Relaxed structures from a DFT study of a free-standing (010) film of 6 cation layers cut from polar orthorhombic (Pca21) ZrO2; polar axis c, with 4 H2O taken up on each face per 27 Å² cell

They can include metastable forms, forms that only their symmetry keeps from distorting, and reference structures, such as a clean host or a free molecule. Many lattices were held, and may come from another functional. Learned potentials proposed many of the starting structures, and made any amorphous part.

A film (16 H, 32 O and 12 Zr atoms), relaxed in r2SCAN+rVV10:
60
Lattice="5.0847 0 0 0 5.2732 0 0 0 34.7" pbc="T T F"
H 2.837 3.111 6.984
H 2.768 4.694 6.982
O 2.124 1.29 7.317
O 3.253 3.923 7.325
H 1.167 1.378 7.395
H 2.414 1.194 8.264
H 2.482 3.696 8.923
H 4.749 4.266 8.866
H 3.585 0.197 9.784
H 1.024 2.437 9.763
O 2.192 3.511 9.841
O 4.727 4.377 9.826
O 2.867 0.886 9.876
O 0.329 1.733 9.908
Zr 1.234 0.036 11.018
Zr 3.786 2.596 11.015
O 0.043 3.731 12.169
O 2.58 4.186 12.19
O 2.52 1.516 12.34
O 5.065 1.116 12.366
Zr 1.299 2.744 13.496
Zr 3.841 5.157 13.504
O 3.028 3.374 14.535
O 0.483 4.513 14.537
O 2.977 0.759 15.118
O 0.438 1.863 15.117
Zr 1.244 0.136 16.181
Zr 3.788 2.487 16.181
O 5.073 3.817 17.214
O 2.533 4.079 17.212
O 5.074 1.179 17.536
O 2.532 1.442 17.539
Zr 1.243 2.77 18.571
Zr 3.786 5.125 18.568
O 2.968 3.408 19.643
O 0.428 4.497 19.633
O 3.025 0.755 20.212
O 0.48 1.88 20.207
Zr 1.312 0.09 21.24
Zr 3.837 2.521 21.255
O 5.082 3.731 22.401
O 2.55 4.154 22.395
O 0.038 1.057 22.539
O 2.571 1.548 22.589
Zr 3.763 5.262 23.725
Zr 1.184 2.642 23.751
O 2.164 0.881 24.925
O 4.712 1.76 24.9
O 2.815 3.548 24.864
O 0.27 4.386 24.885
H 3.977 2.414 25.016
H 0.972 5.089 24.971
H 2.644 3.846 25.786
H 2.279 0.837 25.885
H 0.029 3.837 26.469
H 4.984 2.517 27.224
O 5.044 3.467 27.39
O 2.506 4.622 27.372
H 1.731 4.144 27.718
H 3.315 4.19 27.705

A film (16 H, 32 O and 12 Zr atoms), relaxed in r2SCAN+rVV10:
60
Lattice="5.0847 0 0 0 5.2732 0 0 0 34.7" pbc="T T F"
H 4.238 0.983 6.984
H 1.698 1.615 6.982
O 5.061 0.656 7.384
O 2.522 1.94 7.382
H 0.035 1.171 8.217
H 2.577 1.43 8.217
H 2.31 3.393 8.806
H 4.851 4.482 8.805
H 3.569 0.157 9.769
H 1.028 2.444 9.768
O 2.231 3.491 9.772
O 4.773 4.382 9.772
O 2.877 0.866 9.881
O 0.335 1.735 9.879
Zr 1.232 0.014 10.976
Zr 3.776 2.585 10.978
O 0.045 3.714 12.125
O 2.588 4.163 12.124
O 0.006 1.1 12.329
O 2.549 1.504 12.333
Zr 1.304 2.733 13.455
Zr 3.844 5.148 13.457
O 3.041 3.371 14.486
O 0.5 4.517 14.485
O 2.997 0.751 15.081
O 0.454 1.866 15.081
Zr 1.251 0.135 16.136
Zr 3.794 2.485 16.137
O 5.081 3.822 17.163
O 2.539 4.075 17.163
O 5.081 1.185 17.494
O 2.538 1.439 17.496
Zr 1.251 2.777 18.52
Zr 3.795 5.125 18.522
O 2.988 3.397 19.583
O 0.45 4.505 19.584
O 3.042 0.74 20.17
O 0.496 1.884 20.167
Zr 1.308 0.115 21.206
Zr 3.854 2.528 21.198
O 5.077 3.764 22.333
O 2.532 4.163 22.361
O 0.055 1.106 22.533
O 2.593 1.559 22.513
Zr 1.247 2.687 23.682
Zr 3.797 5.247 23.687
O 2.88 3.537 24.824
O 0.341 4.384 24.791
O 2.205 0.89 24.863
O 4.74 1.756 24.873
H 3.599 2.848 24.914
H 1.035 5.088 24.939
H 2.499 1.079 25.779
H 4.757 1.649 25.833
H 2.437 3.854 26.431
H 1.197 4.041 27.31
O 3.29 1.318 27.374
O 2.155 3.955 27.381
H 2.876 0.507 27.718
H 2.805 2.09 27.714

A film (16 H, 32 O and 12 Zr atoms), relaxed in r2SCAN+rVV10:
60
Lattice="5.0847 0 0 0 5.2732 0 0 0 35.2" pbc="T T F"
H 4.255 0.999 6.993
H 1.714 1.629 6.99
O 5.08 0.675 7.393
O 2.539 1.956 7.388
H 0.051 1.189 8.225
H 2.593 1.449 8.225
H 2.314 3.416 8.813
H 4.855 4.503 8.815
H 3.573 0.179 9.78
H 1.031 2.466 9.778
O 2.233 3.513 9.78
O 4.775 4.404 9.781
O 2.881 0.888 9.89
O 0.338 1.757 9.889
Zr 1.236 0.037 10.986
Zr 3.778 2.609 10.986
O 0.047 3.736 12.133
O 2.59 4.184 12.133
O 0.008 1.121 12.339
O 2.551 1.525 12.339
Zr 1.304 2.752 13.463
Zr 3.847 5.168 13.464
O 3.041 3.388 14.494
O 0.499 4.532 14.494
O 2.996 0.766 15.089
O 0.454 1.88 15.088
Zr 1.252 0.149 16.144
Zr 3.794 2.498 16.144
O 5.081 3.834 17.171
O 2.539 4.087 17.171
O 5.081 1.197 17.501
O 2.539 1.451 17.504
Zr 1.251 2.787 18.529
Zr 3.796 5.135 18.528
O 2.99 3.406 19.59
O 0.452 4.517 19.588
O 3.043 0.748 20.18
O 0.497 1.895 20.174
Zr 1.309 0.122 21.211
Zr 3.848 2.532 21.209
O 5.073 3.767 22.342
O 2.529 4.162 22.365
O 0.052 1.109 22.532
O 2.591 1.559 22.532
Zr 1.239 2.685 23.709
Zr 3.802 5.237 23.674
O 2.875 3.539 24.849
O 0.33 4.382 24.786
O 2.198 0.897 24.853
O 4.739 1.754 24.9
H 1.029 5.079 24.902
H 3.584 2.845 24.981
H 2.342 0.885 25.809
H 4.955 1.52 25.82
H 2.731 4.215 26.458
O 2.657 4.748 27.288
H 1.058 0.227 27.505
O 0.208 0.723 27.542
H 3.557 5.069 27.472
H 0.343 1.4 28.21

A film (16 H, 32 O and 12 Zr atoms), relaxed in r2SCAN+rVV10:
60
Lattice="5.0847 0 0 0 5.2732 0 0 0 35.3" pbc="T T F"
H 2.834 3.138 7.023
H 2.764 4.721 7.027
O 2.12 1.316 7.358
H 1.163 1.402 7.437
O 3.247 3.949 7.368
H 2.41 1.211 8.304
H 4.736 4.272 8.9
H 2.474 3.704 8.958
H 3.578 0.197 9.817
H 1.015 2.438 9.796
O 2.859 0.886 9.907
O 0.321 1.733 9.94
O 2.183 3.512 9.875
O 4.718 4.378 9.86
Zr 3.778 2.594 11.046
Zr 1.227 0.035 11.051
O 0.036 3.729 12.2
O 2.573 4.183 12.221
O 5.058 1.114 12.398
O 2.513 1.512 12.37
Zr 1.292 2.74 13.525
Zr 3.836 5.151 13.536
O 3.025 3.366 14.563
O 0.48 4.509 14.566
O 2.975 0.752 15.149
O 0.436 1.858 15.148
Zr 1.239 0.132 16.21
Zr 3.784 2.481 16.21
O 5.072 3.813 17.238
O 2.528 4.07 17.237
O 5.072 1.177 17.569
O 2.529 1.433 17.566
Zr 1.244 2.766 18.595
Zr 3.784 5.115 18.595
O 2.983 3.385 19.655
O 0.437 4.495 19.657
O 3.027 0.734 20.24
O 0.489 1.879 20.246
Zr 1.295 0.095 21.276
Zr 3.841 2.504 21.277
O 5.061 3.737 22.432
O 2.52 4.133 22.409
O 0.038 1.068 22.598
O 2.584 1.518 22.598
Zr 1.249 2.661 23.741
Zr 3.771 5.213 23.776
O 4.73 1.73 24.921
O 2.862 3.517 24.853
O 0.323 4.361 24.915
O 2.187 0.872 24.967
H 3.561 2.821 24.97
H 1.032 5.055 25.048
H 2.403 1.108 25.886
H 4.876 1.74 25.877
H 0.177 3.69 26.526
O 0.104 3.161 27.36
H 1.004 2.838 27.54
O 2.741 1.908 27.605
H 3.591 2.406 27.569
H 2.875 1.234 28.277

A film (16 H, 32 O and 12 Zr atoms), relaxed in r2SCAN+rVV10:
60
Lattice="5.0847 0 0 0 5.2732 0 0 0 34.6" pbc="T T F"
H 2.81 3.151 7.014
H 2.74 4.734 7.016
O 2.095 1.327 7.354
H 1.139 1.417 7.434
O 3.225 3.963 7.356
H 2.387 1.23 8.301
H 4.724 4.304 8.898
H 2.457 3.731 8.955
H 3.561 0.23 9.817
H 0.998 2.472 9.797
O 2.842 0.92 9.909
O 0.304 1.768 9.941
O 2.166 3.545 9.873
O 4.701 4.413 9.858
Zr 3.759 2.629 11.047
Zr 1.21 0.072 11.053
O 0.02 3.767 12.197
O 2.558 4.214 12.219
O 5.04 1.153 12.402
O 2.494 1.543 12.373
Zr 1.278 2.779 13.526
Zr 3.823 5.18 13.534
O 3.032 3.383 14.55
O 0.485 4.555 14.554
O 2.976 0.769 15.164
O 0.438 1.9 15.163
Zr 1.219 0.167 16.217
Zr 3.762 2.502 16.214
O 5.05 3.858 17.218
O 2.508 4.081 17.217
O 5.049 1.229 17.582
O 2.507 1.436 17.582
Zr 1.232 2.809 18.585
Zr 3.774 5.126 18.584
O 3.079 3.343 19.573
O 0.536 4.593 19.573
O 3.067 0.707 20.295
O 0.525 1.955 20.295
Zr 1.214 0.173 21.29
Zr 3.756 2.486 21.289
O 5.018 3.912 22.259
O 2.476 4.021 22.258
O 5.041 1.272 22.669
O 2.499 1.388 22.67
Zr 1.209 2.801 23.625
Zr 3.751 5.132 23.625
O 3.111 3.331 24.555
O 0.569 4.604 24.552
O 3.465 0.71 25.44
O 0.922 1.955 25.442
H 3.257 3.295 25.526
H 0.717 4.642 25.524
H 2.602 1.132 25.629
H 0.059 1.533 25.63
H 0.992 3.114 26.715
H 3.536 4.83 26.714
O 0.959 3.96 27.219
O 3.501 3.988 27.224
H 4.409 3.915 27.586
H 1.867 4.033 27.582

A film (16 H, 32 O and 12 Zr atoms), relaxed in r2SCAN+rVV10:
60
Lattice="5.0847 0 0 0 5.2732 0 0 0 35.8" pbc="T T F"
H 0.324 4.027 7.023
H 1.037 2.856 7.735
O 0.188 3.354 7.697
H 3.536 2.424 7.764
O 2.637 2.102 7.947
H 2.712 1.572 8.779
H 2.329 3.521 9.423
H 4.942 4.157 9.413
H 3.574 0.206 10.253
H 1.019 2.442 10.333
O 4.728 4.39 10.334
O 2.865 0.901 10.385
O 0.32 1.745 10.448
O 2.187 3.533 10.38
Zr 1.229 0.048 11.526
Zr 3.791 2.6 11.557
O 0.041 3.744 12.701
O 2.58 4.193 12.702
O 5.063 1.13 12.892
O 2.519 1.523 12.867
Zr 1.3 2.757 14.022
Zr 3.839 5.165 14.024
O 3.035 3.38 15.053
O 0.489 4.531 15.058
O 2.985 0.765 15.645
O 0.446 1.879 15.648
Zr 1.244 0.149 16.706
Zr 3.788 2.495 16.706
O 5.074 3.831 17.734
O 2.531 4.083 17.731
O 5.073 1.194 18.066
O 2.531 1.447 18.063
Zr 1.246 2.782 19.091
Zr 3.786 5.129 19.091
O 2.988 3.398 20.15
O 0.442 4.512 20.153
O 3.032 0.747 20.739
O 0.493 1.896 20.744
Zr 1.297 0.112 21.774
Zr 3.843 2.521 21.776
O 5.063 3.755 22.93
O 2.522 4.148 22.906
O 0.039 1.084 23.096
O 2.585 1.534 23.097
Zr 1.25 2.678 24.239
Zr 3.773 5.23 24.274
O 4.731 1.744 25.418
O 2.863 3.532 25.35
O 0.324 4.375 25.413
O 2.188 0.887 25.464
H 3.562 2.835 25.467
H 1.033 5.07 25.545
H 2.403 1.119 26.385
H 4.876 1.755 26.375
H 0.178 3.701 27.022
O 0.105 3.169 27.854
H 1.004 2.847 28.035
O 2.741 1.914 28.105
H 3.59 2.412 28.068
H 2.876 1.239 28.777
